Relaxed structures from a DFT study of O at the (11-24)[1-100] symmetric tilt grain boundary in hcp Ru

They can include metastable forms and reference structures, such as a clean host or a free molecule. Learned potentials proposed many of the starting structures, and made any amorphous part.

A periodic cell (1 O and 120 Ru atoms), relaxed in r2SCAN with the first 20 atoms held:
121
Lattice="4.6836 -6.8859 0 4.6836 6.8859 0 0 0 25.7668" pbc="T T T"
Ru 4.286 -2.728 0
Ru 2.739 0.715 0
Ru 7.423 0.715 0
Ru 4.286 4.158 0
Ru 5.076 -5.179 1.162
Ru 1.949 -1.736 1.162
Ru 6.634 -1.736 1.162
Ru 5.076 1.707 1.162
Ru 4.274 -0.718 1.78
Ru 2.751 2.725 1.78
Ru 7.434 2.725 1.78
Ru 4.275 6.168 1.78
Ru 4.274 -0.718 23.987
Ru 2.751 2.725 23.987
Ru 7.434 2.725 23.987
Ru 4.275 6.168 23.987
Ru 5.076 -5.179 24.605
Ru 1.949 -1.736 24.605
Ru 6.634 -1.736 24.605
Ru 5.076 1.707 24.605
Ru 5.044 -3.055 2.611
Ru 1.982 0.388 2.612
Ru 6.665 0.387 2.613
Ru 5.044 3.83 2.612
Ru 4.255 -5.439 3.551
Ru 2.77 -1.994 3.552
Ru 7.454 -1.995 3.552
Ru 4.254 1.446 3.551
Ru 5.074 -0.933 4.328
Ru 1.952 2.511 4.326
Ru 6.635 2.511 4.326
Ru 5.073 5.954 4.327
Ru 4.3 -3.318 5.175
Ru 2.725 0.123 5.176
Ru 7.409 0.125 5.176
Ru 4.299 3.568 5.178
Ru 5.079 -5.692 5.994
Ru 1.942 -2.249 5.996
Ru 6.63 -2.249 5.999
Ru 5.079 1.193 5.996
Ru 4.289 -1.2 6.861
Ru 2.734 2.244 6.856
Ru 7.42 2.243 6.854
Ru 4.291 5.687 6.857
Ru 5.072 -3.578 7.666
Ru 1.956 -0.13 7.679
Ru 6.637 -0.131 7.675
Ru 5.064 3.312 7.677
Ru 4.294 -5.96 8.527
Ru 2.727 -2.519 8.518
Ru 7.417 -2.522 8.52
Ru 4.29 0.93 8.519
Ru 5.105 -1.456 9.312
Ru 1.913 1.991 9.312
Ru 6.598 1.986 9.301
Ru 5.11 5.436 9.317
Ru 4.302 -3.828 10.202
Ru 2.693 -0.393 10.233
Ru 7.391 -0.399 10.235
Ru 4.337 3.064 10.241
Ru 5.088 -6.17 11.063
Ru 1.938 -2.73 11.094
Ru 6.633 -2.687 11.057
Ru 5.056 0.708 11.067
Ru 4.263 -1.702 11.705
Ru 2.791 1.66 11.689
Ru 7.384 1.704 11.677
Ru 4.302 5.19 11.726
Ru 4.578 -4.104 12.884
O 6.551 -3.65 12.883
Ru 1.963 -0.689 12.883
Ru 6.61 -0.649 12.884
Ru 5.114 2.711 12.884
Ru 4.303 5.191 14.04
Ru 4.264 -1.7 14.062
Ru 2.793 1.661 14.079
Ru 7.383 1.704 14.089
Ru 5.088 -6.17 14.705
Ru 1.941 -2.729 14.673
Ru 6.634 -2.685 14.709
Ru 5.055 0.709 14.702
Ru 2.694 -0.392 15.534
Ru 7.393 -0.398 15.532
Ru 4.337 3.066 15.526
Ru 4.301 -3.827 15.566
Ru 5.105 -1.454 16.456
Ru 1.914 1.993 16.454
Ru 6.597 1.987 16.465
Ru 5.11 5.438 16.451
Ru 4.294 -5.959 17.241
Ru 2.727 -2.518 17.249
Ru 7.417 -2.521 17.247
Ru 4.291 0.932 17.25
Ru 5.071 -3.576 18.1
Ru 1.957 -0.129 18.087
Ru 6.639 -0.13 18.091
Ru 5.063 3.314 18.089
Ru 4.289 -1.201 18.906
Ru 2.733 2.244 18.911
Ru 7.42 2.243 18.914
Ru 4.291 5.687 18.91
Ru 5.079 -5.691 19.773
Ru 1.944 -2.249 19.771
Ru 6.632 -2.249 19.768
Ru 5.079 1.194 19.771
Ru 4.302 -3.318 20.594
Ru 2.724 0.124 20.591
Ru 7.408 0.125 20.591
Ru 4.302 3.567 20.59
Ru 5.074 -0.932 21.439
Ru 1.953 2.512 21.44
Ru 6.636 2.512 21.442
Ru 5.074 5.954 21.439
Ru 4.256 -5.439 22.216
Ru 2.77 -1.995 22.215
Ru 7.454 -1.997 22.216
Ru 4.255 1.446 22.215
Ru 5.045 -3.056 23.155
Ru 1.981 0.388 23.154
Ru 6.665 0.387 23.155
Ru 5.045 3.83 23.154

A periodic cell (1 O and 119 Ru atoms), relaxed in r2SCAN with the first 20 atoms held:
120
Lattice="4.6836 -6.8859 0 4.6836 6.8859 0 0 0 25.7668" pbc="T T T"
Ru 4.286 -2.728 0
Ru 2.739 0.715 0
Ru 7.423 0.715 0
Ru 4.286 4.158 0
Ru 5.076 -5.179 1.162
Ru 1.949 -1.736 1.162
Ru 6.634 -1.736 1.162
Ru 5.076 1.707 1.162
Ru 4.274 -0.718 1.78
Ru 2.751 2.725 1.78
Ru 7.434 2.725 1.78
Ru 4.275 6.168 1.78
Ru 4.274 -0.718 23.987
Ru 2.751 2.725 23.987
Ru 7.434 2.725 23.987
Ru 4.275 6.168 23.987
Ru 5.076 -5.179 24.605
Ru 1.949 -1.736 24.605
Ru 6.634 -1.736 24.605
Ru 5.076 1.707 24.605
Ru 5.044 -3.052 2.622
Ru 1.982 0.391 2.622
Ru 6.666 0.393 2.618
Ru 5.044 3.835 2.624
Ru 4.256 -5.432 3.562
Ru 2.771 -1.992 3.567
Ru 7.456 -1.988 3.566
Ru 4.259 1.452 3.567
Ru 5.076 -0.927 4.34
Ru 1.955 2.515 4.346
Ru 6.638 2.518 4.344
Ru 5.074 5.96 4.342
Ru 4.303 -3.31 5.2
Ru 2.729 0.134 5.2
Ru 7.412 0.127 5.201
Ru 4.299 3.567 5.212
Ru 5.079 -5.684 6.023
Ru 1.952 -2.239 6.02
Ru 6.632 -2.239 6.022
Ru 5.084 1.205 6.024
Ru 4.296 -1.192 6.888
Ru 2.735 2.253 6.898
Ru 7.427 2.256 6.886
Ru 4.288 5.699 6.883
Ru 5.079 -3.568 7.705
Ru 1.952 -0.117 7.707
Ru 6.657 -0.115 7.709
Ru 5.064 3.327 7.706
Ru 4.299 -5.95 8.585
Ru 2.73 -2.487 8.568
Ru 7.427 -2.511 8.576
Ru 4.292 0.935 8.58
Ru 5.125 -1.438 9.335
Ru 6.596 2.004 9.329
Ru 5.107 5.456 9.344
Ru 1.962 2.015 9.363
Ru 4.308 -3.805 10.241
Ru 2.707 -0.383 10.244
Ru 7.36 -0.369 10.306
Ru 4.297 3.066 10.264
Ru 6.641 -2.766 11.095
Ru 1.919 -2.718 11.112
Ru 5.072 0.729 11.129
Ru 5.17 -6.127 11.175
Ru 4.266 -1.658 11.71
Ru 7.397 1.769 11.716
Ru 4.288 5.188 11.716
O 1.844 2.165 12.053
Ru 4.917 -4.065 12.939
Ru 1.962 -0.742 12.926
Ru 6.616 -0.72 12.896
Ru 5.09 2.742 12.899
Ru 2.767 1.691 13.809
Ru 4.28 5.154 14.032
Ru 4.279 -1.696 14.053
Ru 7.403 1.724 14.053
Ru 5.057 -6.198 14.644
Ru 5.073 0.722 14.639
Ru 1.931 -2.734 14.666
Ru 6.627 -2.736 14.69
Ru 4.309 -3.835 15.512
Ru 2.693 -0.379 15.489
Ru 7.38 -0.4 15.487
Ru 4.284 3.023 15.461
Ru 1.947 1.981 16.31
Ru 5.108 -1.446 16.444
Ru 6.592 1.994 16.44
Ru 5.1 5.43 16.426
Ru 4.299 -5.961 17.201
Ru 2.727 -2.516 17.208
Ru 7.413 -2.521 17.21
Ru 4.293 0.927 17.202
Ru 1.954 -0.129 18.048
Ru 5.08 -3.578 18.06
Ru 6.648 -0.128 18.067
Ru 5.06 3.314 18.056
Ru 4.288 -1.202 18.884
Ru 2.729 2.24 18.855
Ru 7.424 2.241 18.881
Ru 4.288 5.686 18.883
Ru 5.08 -5.689 19.747
Ru 1.945 -2.247 19.746
Ru 6.633 -2.25 19.746
Ru 5.078 1.192 19.746
Ru 4.303 -3.32 20.57
Ru 2.724 0.124 20.564
Ru 7.408 0.123 20.571
Ru 4.299 3.561 20.565
Ru 5.073 -0.933 21.425
Ru 1.954 2.509 21.419
Ru 6.637 2.512 21.424
Ru 5.072 5.951 21.423
Ru 4.257 -5.441 22.201
Ru 2.77 -1.996 22.201
Ru 7.454 -1.998 22.2
Ru 4.255 1.445 22.2
Ru 5.046 -3.056 23.145
Ru 1.981 0.389 23.146
Ru 6.664 0.388 23.146
Ru 5.044 3.833 23.145

A periodic cell (1 O and 120 Ru atoms), relaxed in r2SCAN with the first 20 atoms held:
121
Lattice="4.6836 -6.8859 0 4.6836 6.8859 0 0 0 25.7668" pbc="T T T"
Ru 4.286 -2.728 0
Ru 2.739 0.715 0
Ru 7.423 0.715 0
Ru 4.286 4.158 0
Ru 5.076 -5.179 1.162
Ru 1.949 -1.736 1.162
Ru 6.634 -1.736 1.162
Ru 5.076 1.707 1.162
Ru 4.274 -0.718 1.78
Ru 2.751 2.725 1.78
Ru 7.434 2.725 1.78
Ru 4.275 6.168 1.78
Ru 4.274 -0.718 23.987
Ru 2.751 2.725 23.987
Ru 7.434 2.725 23.987
Ru 4.275 6.168 23.987
Ru 5.076 -5.179 24.605
Ru 1.949 -1.736 24.605
Ru 6.634 -1.736 24.605
Ru 5.076 1.707 24.605
Ru 5.044 -3.055 2.613
Ru 1.983 0.389 2.61
Ru 6.665 0.387 2.612
Ru 5.043 3.832 2.612
Ru 2.771 -1.995 3.55
Ru 4.255 -5.438 3.55
Ru 7.454 -1.997 3.552
Ru 4.256 1.448 3.55
Ru 5.073 -0.932 4.326
Ru 1.952 2.509 4.325
Ru 6.636 2.509 4.33
Ru 5.075 5.955 4.324
Ru 4.301 -3.32 5.177
Ru 2.727 0.122 5.177
Ru 7.408 0.124 5.177
Ru 4.301 3.567 5.176
Ru 5.081 -5.694 5.995
Ru 1.944 -2.25 5.998
Ru 6.631 -2.248 5.997
Ru 5.079 1.193 5.994
Ru 4.292 5.691 6.849
Ru 4.291 -1.199 6.859
Ru 2.732 2.246 6.853
Ru 7.423 2.245 6.851
Ru 5.07 -3.568 7.671
Ru 1.959 -0.135 7.671
Ru 6.636 -0.13 7.671
Ru 5.064 3.313 7.675
Ru 4.303 -5.959 8.523
Ru 2.734 -2.516 8.526
Ru 7.412 -2.521 8.528
Ru 4.287 0.936 8.505
Ru 5.109 -1.45 9.314
Ru 1.922 2.002 9.317
Ru 6.598 1.992 9.3
Ru 5.122 5.424 9.298
Ru 4.326 -3.828 10.235
Ru 2.702 -0.393 10.235
Ru 7.389 -0.38 10.187
Ru 4.322 3.036 10.247
Ru 6.59 -2.805 11.03
Ru 5.093 -6.171 11.069
Ru 1.935 -2.731 11.071
Ru 5.089 0.708 11.064
Ru 4.268 -1.718 11.721
Ru 2.748 1.686 11.721
Ru 7.416 1.738 11.69
Ru 4.348 5.202 11.686
Ru 5.03 -4.214 12.884
O 7.334 -2.257 12.883
Ru 1.912 -0.738 12.884
Ru 6.566 -0.47 12.885
Ru 5.13 2.701 12.883
Ru 4.267 -1.716 14.046
Ru 2.747 1.689 14.045
Ru 7.416 1.74 14.076
Ru 4.347 5.207 14.084
Ru 5.092 -6.17 14.7
Ru 6.59 -2.802 14.736
Ru 1.936 -2.729 14.697
Ru 5.087 0.71 14.704
Ru 4.325 -3.827 15.533
Ru 2.702 -0.391 15.532
Ru 4.32 3.038 15.52
Ru 7.388 -0.377 15.582
Ru 1.922 2.004 16.449
Ru 5.108 -1.449 16.454
Ru 6.597 1.994 16.467
Ru 5.121 5.427 16.471
Ru 4.302 -5.957 17.244
Ru 2.733 -2.514 17.241
Ru 7.411 -2.52 17.239
Ru 4.287 0.937 17.263
Ru 5.067 -3.566 18.095
Ru 1.959 -0.133 18.096
Ru 6.637 -0.129 18.096
Ru 5.062 3.316 18.091
Ru 4.291 -1.198 18.908
Ru 2.731 2.247 18.914
Ru 7.421 2.246 18.916
Ru 4.291 5.691 18.918
Ru 5.081 -5.693 19.772
Ru 1.945 -2.25 19.769
Ru 6.631 -2.247 19.77
Ru 5.078 1.194 19.773
Ru 4.302 -3.32 20.592
Ru 2.726 0.123 20.591
Ru 7.407 0.124 20.591
Ru 4.302 3.567 20.592
Ru 5.073 -0.932 21.441
Ru 1.952 2.51 21.442
Ru 6.636 2.509 21.437
Ru 5.074 5.955 21.443
Ru 4.255 -5.439 22.216
Ru 2.771 -1.995 22.218
Ru 7.454 -1.996 22.216
Ru 4.256 1.447 22.216
Ru 5.044 -3.056 23.153
Ru 1.982 0.389 23.156
Ru 6.665 0.388 23.156
Ru 5.044 3.832 23.155

A periodic cell (1 O and 120 Ru atoms), relaxed in r2SCAN with the first 20 atoms held:
121
Lattice="4.6836 -6.8859 0 4.6836 6.8859 0 0 0 25.7668" pbc="T T T"
Ru 4.286 -2.728 0
Ru 2.739 0.715 0
Ru 7.423 0.715 0
Ru 4.286 4.158 0
Ru 5.076 -5.179 1.162
Ru 1.949 -1.736 1.162
Ru 6.634 -1.736 1.162
Ru 5.076 1.707 1.162
Ru 4.274 -0.718 1.78
Ru 2.751 2.725 1.78
Ru 7.434 2.725 1.78
Ru 4.275 6.168 1.78
Ru 4.274 -0.718 23.987
Ru 2.751 2.725 23.987
Ru 7.434 2.725 23.987
Ru 4.275 6.168 23.987
Ru 5.076 -5.179 24.605
Ru 1.949 -1.736 24.605
Ru 6.634 -1.736 24.605
Ru 5.076 1.707 24.605
Ru 5.044 -3.055 2.616
Ru 1.981 0.389 2.614
Ru 6.665 0.388 2.614
Ru 5.043 3.832 2.613
Ru 4.255 -5.438 3.553
Ru 2.77 -1.994 3.553
Ru 7.454 -1.996 3.555
Ru 4.256 1.447 3.552
Ru 5.073 -0.933 4.33
Ru 1.953 2.511 4.329
Ru 6.636 2.509 4.331
Ru 5.073 5.956 4.327
Ru 4.299 -3.318 5.183
Ru 2.727 0.124 5.181
Ru 7.407 0.126 5.18
Ru 4.301 3.568 5.18
Ru 5.078 -5.694 6.001
Ru 1.945 -2.249 6.001
Ru 6.63 -2.248 6.004
Ru 5.077 1.193 6
Ru 4.293 -1.2 6.863
Ru 2.736 2.247 6.86
Ru 7.42 2.246 6.859
Ru 4.285 5.687 6.856
Ru 5.067 -3.571 7.683
Ru 1.96 -0.126 7.678
Ru 6.638 -0.13 7.683
Ru 5.065 3.314 7.675
Ru 4.295 -5.955 8.531
Ru 2.737 -2.514 8.532
Ru 7.406 -2.513 8.544
Ru 4.292 0.931 8.528
Ru 5.116 -1.454 9.324
Ru 1.914 1.988 9.311
Ru 6.599 1.996 9.307
Ru 5.12 5.427 9.298
Ru 2.698 -0.397 10.246
Ru 7.376 -0.372 10.226
Ru 4.324 3.042 10.211
Ru 4.329 -3.82 10.256
Ru 5.093 -6.158 11.077
Ru 1.944 -2.731 11.061
Ru 6.608 -2.749 11.134
Ru 5.098 0.712 11.08
Ru 4.282 -1.704 11.724
Ru 2.732 1.667 11.698
Ru 7.41 1.743 11.709
Ru 4.316 5.23 11.664
Ru 5.052 -4.19 12.884
Ru 1.915 -0.739 12.884
Ru 6.586 -0.607 12.885
Ru 5.022 2.714 12.884
O 3.31 3.897 12.887
Ru 4.282 -1.704 14.043
Ru 2.734 1.667 14.069
Ru 7.412 1.742 14.057
Ru 4.317 5.232 14.104
Ru 6.611 -2.749 14.631
Ru 5.093 -6.157 14.691
Ru 1.947 -2.729 14.706
Ru 5.098 0.712 14.689
Ru 4.33 -3.819 15.512
Ru 2.7 -0.396 15.522
Ru 7.378 -0.37 15.544
Ru 4.324 3.043 15.557
Ru 5.117 -1.452 16.444
Ru 1.915 1.989 16.456
Ru 6.601 1.999 16.459
Ru 5.122 5.428 16.47
Ru 4.296 -5.954 17.238
Ru 2.738 -2.513 17.236
Ru 7.406 -2.512 17.223
Ru 4.293 0.932 17.24
Ru 5.067 -3.57 18.083
Ru 1.961 -0.125 18.089
Ru 6.64 -0.13 18.084
Ru 5.065 3.315 18.091
Ru 4.293 -1.199 18.905
Ru 2.736 2.247 18.908
Ru 7.42 2.246 18.909
Ru 4.286 5.687 18.911
Ru 5.079 -5.693 19.767
Ru 1.947 -2.248 19.767
Ru 6.632 -2.247 19.763
Ru 5.078 1.194 19.768
Ru 4.302 -3.319 20.586
Ru 2.727 0.124 20.586
Ru 7.407 0.125 20.587
Ru 4.303 3.567 20.589
Ru 5.074 -0.932 21.436
Ru 1.953 2.511 21.438
Ru 6.637 2.51 21.436
Ru 5.073 5.956 21.439
Ru 4.255 -5.438 22.214
Ru 2.77 -1.995 22.215
Ru 7.454 -1.996 22.213
Ru 4.256 1.446 22.214
Ru 5.045 -3.056 23.151
Ru 1.982 0.389 23.152
Ru 6.665 0.388 23.153
Ru 5.044 3.832 23.153

A periodic cell (1 O and 120 Ru atoms), relaxed in r2SCAN with the first 20 atoms held:
121
Lattice="4.6836 -6.8859 0 4.6836 6.8859 0 0 0 25.7668" pbc="T T T"
Ru 4.286 -2.728 0
Ru 2.739 0.715 0
Ru 7.423 0.715 0
Ru 4.286 4.158 0
Ru 5.076 -5.179 1.162
Ru 1.949 -1.736 1.162
Ru 6.634 -1.736 1.162
Ru 5.076 1.707 1.162
Ru 4.274 -0.718 1.78
Ru 2.751 2.725 1.78
Ru 7.434 2.725 1.78
Ru 4.275 6.168 1.78
Ru 4.274 -0.718 23.987
Ru 2.751 2.725 23.987
Ru 7.434 2.725 23.987
Ru 4.275 6.168 23.987
Ru 5.076 -5.179 24.605
Ru 1.949 -1.736 24.605
Ru 6.634 -1.736 24.605
Ru 5.076 1.707 24.605
Ru 5.045 -3.055 2.611
Ru 1.983 0.388 2.613
Ru 6.667 0.389 2.611
Ru 5.044 3.832 2.61
Ru 4.256 1.448 3.549
Ru 4.257 -5.44 3.552
Ru 2.773 -1.995 3.55
Ru 7.455 -1.995 3.551
Ru 5.076 -0.934 4.33
Ru 1.955 2.511 4.326
Ru 6.637 2.512 4.324
Ru 5.076 5.953 4.324
Ru 4.304 -3.318 5.177
Ru 2.727 0.123 5.176
Ru 7.411 0.124 5.176
Ru 4.301 3.566 5.177
Ru 5.082 -5.691 5.996
Ru 1.948 -2.251 5.996
Ru 6.634 -2.25 5.995
Ru 5.084 1.192 5.997
Ru 7.422 2.248 6.849
Ru 4.291 -1.197 6.851
Ru 2.739 2.244 6.859
Ru 4.298 5.689 6.853
Ru 5.078 -3.573 7.67
Ru 1.961 -0.125 7.672
Ru 6.649 -0.129 7.676
Ru 5.072 3.308 7.67
Ru 4.303 -5.964 8.528
Ru 2.728 -2.516 8.523
Ru 7.427 -2.506 8.504
Ru 4.297 0.927 8.527
Ru 5.117 -1.451 9.3
Ru 1.922 1.992 9.312
Ru 6.593 1.982 9.297
Ru 5.109 5.445 9.318
Ru 4.326 -3.823 10.186
Ru 2.705 -0.385 10.235
Ru 7.393 -0.406 10.247
Ru 4.329 3.05 10.235
Ru 0.441 0.638 11.031
Ru 1.938 -2.728 11.068
Ru 6.626 -2.734 11.064
Ru 5.096 0.713 11.072
Ru 4.299 -1.704 11.69
Ru 2.762 1.726 11.72
Ru 7.367 1.76 11.685
Ru 4.282 5.13 11.722
O 4.384 -5.697 12.883
Ru 5.15 -3.91 12.884
Ru 2.004 -0.771 12.884
Ru 6.587 -0.742 12.883
Ru 5.12 2.706 12.885
Ru 2.767 1.727 14.046
Ru 4.287 5.132 14.045
Ru 4.301 -1.703 14.077
Ru 7.372 1.764 14.082
Ru 1.943 -2.726 14.699
Ru 6.63 -2.732 14.704
Ru 0.443 0.641 14.736
Ru 5.098 0.715 14.697
Ru 2.709 -0.382 15.533
Ru 7.397 -0.405 15.519
Ru 4.331 3.052 15.532
Ru 4.329 -3.819 15.583
Ru 5.11 5.448 16.45
Ru 5.118 -1.447 16.468
Ru 1.925 1.994 16.453
Ru 6.595 1.984 16.469
Ru 4.305 -5.962 17.239
Ru 2.73 -2.515 17.245
Ru 4.299 0.93 17.241
Ru 7.429 -2.506 17.263
Ru 5.079 -3.571 18.096
Ru 1.964 -0.123 18.095
Ru 6.653 -0.127 18.091
Ru 5.073 3.311 18.095
Ru 4.293 -1.197 18.916
Ru 2.74 2.245 18.908
Ru 7.424 2.249 18.919
Ru 4.3 5.69 18.914
Ru 5.083 -5.69 19.77
Ru 1.95 -2.25 19.772
Ru 6.637 -2.249 19.772
Ru 5.086 1.194 19.769
Ru 4.306 -3.318 20.592
Ru 2.728 0.123 20.591
Ru 7.411 0.124 20.592
Ru 4.304 3.566 20.591
Ru 5.077 -0.933 21.437
Ru 1.957 2.512 21.441
Ru 6.639 2.513 21.443
Ru 5.077 5.953 21.442
Ru 4.258 -5.439 22.215
Ru 2.773 -1.995 22.217
Ru 7.456 -1.996 22.217
Ru 4.257 1.447 22.217
Ru 5.046 -3.056 23.155
Ru 1.983 0.388 23.153
Ru 6.667 0.389 23.155
Ru 5.045 3.832 23.155

A periodic cell (1 O and 120 Ru atoms), relaxed in r2SCAN with the first 20 atoms held:
121
Lattice="4.6836 -6.8859 0 4.6836 6.8859 0 0 0 25.7668" pbc="T T T"
Ru 4.286 -2.728 0
Ru 2.739 0.715 0
Ru 7.423 0.715 0
Ru 4.286 4.158 0
Ru 5.076 -5.179 1.162
Ru 1.949 -1.736 1.162
Ru 6.634 -1.736 1.162
Ru 5.076 1.707 1.162
Ru 4.274 -0.718 1.78
Ru 2.751 2.725 1.78
Ru 7.434 2.725 1.78
Ru 4.275 6.168 1.78
Ru 4.274 -0.718 23.987
Ru 2.751 2.725 23.987
Ru 7.434 2.725 23.987
Ru 4.275 6.168 23.987
Ru 5.076 -5.179 24.605
Ru 1.949 -1.736 24.605
Ru 6.634 -1.736 24.605
Ru 5.076 1.707 24.605
Ru 5.043 -3.054 2.614
Ru 1.982 0.389 2.613
Ru 6.665 0.388 2.614
Ru 5.044 3.831 2.614
Ru 4.256 -5.437 3.553
Ru 2.769 -1.996 3.554
Ru 7.454 -1.995 3.554
Ru 4.255 1.448 3.555
Ru 5.073 -0.931 4.329
Ru 1.953 2.514 4.329
Ru 6.636 2.51 4.33
Ru 5.073 5.953 4.33
Ru 4.298 -3.318 5.181
Ru 2.724 0.125 5.181
Ru 7.41 0.126 5.18
Ru 4.3 3.567 5.181
Ru 5.079 -5.692 5.999
Ru 1.947 -2.249 6.001
Ru 6.631 -2.248 6
Ru 5.079 1.195 6.005
Ru 4.289 -1.195 6.858
Ru 2.737 2.243 6.86
Ru 7.418 2.242 6.865
Ru 4.29 5.69 6.861
Ru 5.067 -3.57 7.677
Ru 1.957 -0.127 7.678
Ru 6.644 -0.13 7.682
Ru 5.07 3.314 7.684
Ru 4.29 -5.961 8.53
Ru 2.731 -2.508 8.528
Ru 7.418 -2.516 8.529
Ru 4.3 0.93 8.543
Ru 5.111 -1.457 9.298
Ru 1.913 1.991 9.303
Ru 6.595 1.993 9.326
Ru 5.106 5.439 9.313
Ru 4.321 -3.84 10.236
Ru 2.693 -0.388 10.218
Ru 7.38 -0.385 10.25
Ru 4.331 3.067 10.243
Ru 5.088 -6.17 11.084
Ru 1.932 -2.742 11.066
Ru 6.619 -2.731 11.068
Ru 5.079 0.719 11.132
Ru 4.317 -1.752 11.678
Ru 7.426 1.733 11.722
Ru 2.701 1.802 11.708
Ru 4.299 5.187 11.709
Ru 5.055 -4.124 12.884
Ru 6.704 -0.759 12.885
Ru 1.965 -0.696 12.884
O 3.986 -0.028 12.884
Ru 5.107 2.797 12.883
Ru 7.428 1.734 14.044
Ru 4.318 -1.75 14.09
Ru 2.703 1.801 14.058
Ru 4.298 5.188 14.058
Ru 5.079 0.721 14.636
Ru 5.087 -6.169 14.685
Ru 1.933 -2.742 14.701
Ru 6.621 -2.73 14.701
Ru 4.321 -3.839 15.531
Ru 7.383 -0.384 15.519
Ru 4.331 3.068 15.525
Ru 2.694 -0.388 15.55
Ru 6.595 1.994 16.439
Ru 5.113 -1.456 16.47
Ru 1.913 1.992 16.463
Ru 5.107 5.441 16.455
Ru 4.29 -5.961 17.238
Ru 2.732 -2.508 17.239
Ru 7.418 -2.515 17.239
Ru 4.301 0.93 17.225
Ru 5.066 -3.569 18.089
Ru 1.959 -0.126 18.089
Ru 6.646 -0.13 18.086
Ru 5.069 3.315 18.082
Ru 4.289 -1.196 18.909
Ru 2.737 2.243 18.907
Ru 7.417 2.243 18.903
Ru 4.29 5.69 18.906
Ru 5.08 -5.691 19.768
Ru 1.949 -2.249 19.767
Ru 6.632 -2.248 19.768
Ru 5.08 1.196 19.762
Ru 4.299 -3.32 20.587
Ru 2.723 0.125 20.587
Ru 7.409 0.126 20.587
Ru 4.301 3.567 20.588
Ru 5.074 -0.932 21.438
Ru 1.954 2.514 21.438
Ru 6.637 2.511 21.436
Ru 5.073 5.952 21.436
Ru 4.256 -5.439 22.214
Ru 2.77 -1.996 22.214
Ru 7.455 -1.995 22.214
Ru 4.256 1.447 22.212
Ru 5.044 -3.054 23.152
Ru 1.981 0.389 23.153
Ru 6.665 0.388 23.153
Ru 5.045 3.831 23.152

A periodic cell (1 O and 120 Ru atoms), relaxed in r2SCAN with the first 20 atoms held:
121
Lattice="4.6836 -6.8859 0 4.6836 6.8859 0 0 0 25.7668" pbc="T T T"
Ru 4.286 -2.728 0
Ru 2.739 0.715 0
Ru 7.423 0.715 0
Ru 4.286 4.158 0
Ru 5.076 -5.179 1.162
Ru 1.949 -1.736 1.162
Ru 6.634 -1.736 1.162
Ru 5.076 1.707 1.162
Ru 4.274 -0.718 1.78
Ru 2.751 2.725 1.78
Ru 7.434 2.725 1.78
Ru 4.275 6.168 1.78
Ru 4.274 -0.718 23.987
Ru 2.751 2.725 23.987
Ru 7.434 2.725 23.987
Ru 4.275 6.168 23.987
Ru 5.076 -5.179 24.605
Ru 1.949 -1.736 24.605
Ru 6.634 -1.736 24.605
Ru 5.076 1.707 24.605
Ru 5.045 -3.053 2.611
Ru 1.984 0.389 2.61
Ru 6.667 0.389 2.612
Ru 5.045 3.834 2.61
Ru 4.257 -5.435 3.548
Ru 7.459 -1.991 3.55
Ru 2.772 -1.994 3.551
Ru 4.261 1.452 3.552
Ru 5.079 -0.93 4.324
Ru 1.958 2.517 4.324
Ru 6.639 2.512 4.327
Ru 5.079 5.956 4.326
Ru 4.305 -3.314 5.176
Ru 2.734 0.128 5.169
Ru 7.417 0.125 5.176
Ru 4.306 3.571 5.178
Ru 5.085 -5.686 5.992
Ru 1.957 -2.245 5.996
Ru 6.638 -2.245 5.995
Ru 5.088 1.2 5.998
Ru 4.302 -1.192 6.849
Ru 2.75 2.249 6.85
Ru 7.432 2.244 6.852
Ru 4.3 5.696 6.858
Ru 5.068 -3.571 7.672
Ru 1.962 -0.116 7.654
Ru 6.656 -0.124 7.675
Ru 5.082 3.318 7.675
Ru 4.302 -5.959 8.519
Ru 2.748 -2.49 8.534
Ru 7.432 -2.508 8.535
Ru 4.313 0.942 8.528
Ru 5.141 -1.451 9.278
Ru 1.924 2.002 9.283
Ru 6.624 2.02 9.314
Ru 5.138 5.45 9.316
Ru 2.689 -0.414 10.145
Ru 4.337 -3.839 10.24
Ru 7.393 -0.369 10.249
Ru 4.347 3.083 10.234
Ru 5.09 -6.176 11.07
Ru 1.925 -2.761 11.084
Ru 6.621 -2.691 11.088
Ru 5.191 0.738 11.089
Ru 4.366 -1.794 11.717
Ru 7.447 1.734 11.73
Ru 2.671 1.907 11.723
Ru 4.306 5.188 11.731
O 3.453 -0.04 11.99
Ru 5.089 -4.144 12.851
Ru 6.637 -0.736 12.922
Ru 5.083 2.735 12.913
Ru 1.9 -0.719 13.062
Ru 4.257 -1.757 14.096
Ru 2.705 1.744 14.078
Ru 7.406 1.724 14.062
Ru 4.246 5.152 14.069
Ru 5.058 -6.199 14.707
Ru 1.903 -2.745 14.695
Ru 6.594 -2.741 14.719
Ru 5.077 0.702 14.7
Ru 4.313 -3.848 15.527
Ru 7.367 -0.401 15.528
Ru 4.31 3.033 15.532
Ru 2.702 -0.401 15.561
Ru 5.094 -1.455 16.471
Ru 1.895 1.98 16.467
Ru 6.584 1.981 16.468
Ru 5.089 5.43 16.462
Ru 4.276 -5.965 17.246
Ru 2.713 -2.527 17.244
Ru 7.402 -2.524 17.248
Ru 4.284 0.922 17.244
Ru 5.052 -3.577 18.098
Ru 1.944 -0.139 18.096
Ru 6.632 -0.136 18.095
Ru 5.055 3.308 18.093
Ru 4.275 -1.208 18.913
Ru 2.725 2.236 18.912
Ru 7.408 2.235 18.913
Ru 4.279 5.678 18.913
Ru 5.07 -5.693 19.776
Ru 1.938 -2.253 19.776
Ru 6.621 -2.254 19.774
Ru 5.07 1.189 19.774
Ru 4.293 -3.324 20.593
Ru 2.716 0.119 20.593
Ru 7.4 0.118 20.592
Ru 4.294 3.562 20.592
Ru 5.067 -0.935 21.442
Ru 1.947 2.507 21.442
Ru 6.63 2.508 21.443
Ru 5.067 5.95 21.442
Ru 4.251 -5.444 22.216
Ru 2.766 -2 22.217
Ru 7.45 -2.001 22.216
Ru 4.251 1.443 22.217
Ru 5.042 -3.056 23.157
Ru 1.979 0.387 23.157
Ru 6.663 0.387 23.157
Ru 5.042 3.829 23.156
